Relaxed surfaces of CrS2 (P-3m1)

Miller indices refer to the conventional cell with roughly a = 3.3 Å, c = 5.5 Å. A slab's termination, or an adsorbate's site, needn't be the most stable one. Unless it was free, the lattice is the bulk crystal's, which may come from another functional.

A (0001) slab (3 Cr and 6 S atoms, net moment 6.4 μB), relaxed in r2SCAN+rVV10:
9
Lattice="3.3496 0 0 -1.6748 2.9008 0 0 0 27.591" pbc="T T F"
S 1.675 0.967 7.127
Cr 0 0 8.477
S 0 1.934 9.822
S 1.675 0.967 12.46
Cr 0 0 13.795
S 0 1.934 15.131
S 1.675 0.967 17.769
Cr 0 0 19.114
S 0 1.934 20.464
